Relaxed structures from a DFT study of the etch step ClF3(g) → ClF2 (on 2 Ni) + F (on 1 Ni) (ClF3 breaking its Cl-F bond) on bare NiO(100)

They can include metastable forms and reference structures, such as a clean host or a free molecule. Learned potentials proposed many of the starting structures, and made any amorphous part.

A slab (ClF3Ni48O48, net moment 2 μB), relaxed in r2SCAN+rVV10 with the first 32 atoms held:
100
Lattice="11.7369 0 0 0 11.7369 0 0 0 22.5" pbc="T T F"
O 1.479 1.464 6
O 4.413 1.464 6
O 7.348 1.464 6
O 10.282 1.464 6
Ni 0.016 2.931 6.016
Ni 2.951 2.931 6.016
Ni 5.885 2.931 6.016
Ni 8.819 2.931 6.016
O 1.479 4.398 6
O 4.413 4.398 6
O 7.348 4.398 6
O 10.282 4.398 6
Ni 0.016 5.865 6.016
Ni 2.951 5.865 6.016
Ni 5.885 5.865 6.016
Ni 8.819 5.865 6.016
O 1.479 7.332 6
O 4.413 7.332 6
O 7.348 7.332 6
O 10.282 7.332 6
Ni 0.016 8.799 6.016
Ni 2.951 8.799 6.016
Ni 5.885 8.799 6.016
Ni 8.819 8.799 6.016
O 1.479 10.266 6
O 4.413 10.266 6
O 7.348 10.266 6
O 10.282 10.266 6
Ni 0.016 11.733 6.016
Ni 2.951 11.733 6.016
Ni 5.885 11.733 6.016
Ni 8.819 11.733 6.016
Ni 1.465 1.463 8.04
O 2.935 2.944 8.048
O 11.725 2.933 8.047
O 11.734 5.866 8.045
Ni 1.469 7.338 8.039
O 11.73 8.8 8.036
O 2.862 8.86 8.043
Ni 1.475 10.263 8.016
O 0.056 11.661 8.046
O 2.926 11.728 8.05
Ni 4.399 1.459 8.055
Ni 7.332 1.459 8.062
Ni 10.273 1.455 8.064
O 5.87 2.931 8.053
O 8.803 2.926 8.058
Ni 1.465 4.399 8.056
Ni 4.401 4.401 8.058
Ni 7.336 4.395 8.056
Ni 10.268 4.397 8.059
O 2.934 5.871 8.052
O 5.871 5.862 8.052
O 8.802 5.867 8.058
Ni 4.399 7.339 8.055
Ni 7.333 7.334 8.06
Ni 10.266 7.33 8.058
O 5.863 8.796 8.053
O 8.799 8.801 8.06
Ni 4.394 10.268 8.056
Ni 7.33 10.267 8.063
Ni 10.272 10.271 8.065
O 5.871 11.732 8.055
O 8.807 11.732 8.06
O 1.447 10.248 9.891
O 1.461 1.534 10.018
O 1.425 7.315 10.027
O 4.405 10.268 10.041
O 7.3 1.439 10.109
O 4.416 1.454 10.062
O 10.249 1.476 10.09
Ni 2.916 2.931 10.094
Ni 5.847 2.925 10.103
Ni 8.786 2.921 10.103
Ni 11.722 2.926 10.1
O 1.428 4.433 10.099
O 4.386 4.388 10.107
O 7.328 4.387 10.102
O 10.275 4.418 10.105
Ni 2.923 5.881 10.106
Ni 5.853 5.858 10.102
Ni 8.785 5.867 10.104
Ni 11.723 5.871 10.099
O 4.416 7.301 10.06
O 7.327 7.339 10.111
O 10.286 7.314 10.098
Ni 5.832 8.789 10.112
Ni 8.781 8.806 10.107
Ni 11.724 8.812 10.088
O 10.246 10.239 10.102
O 7.287 10.285 10.108
Ni 5.822 11.726 10.131
Ni 8.793 11.727 10.112
Ni 0.034 0.01 10.25
Ni 2.887 11.731 10.177
Ni 2.917 8.774 10.313
F 2.89 8.665 12.112
F 0.528 11.703 12.125
Cl 2.571 0.032 12.475
F 4.29 0.084 12.753
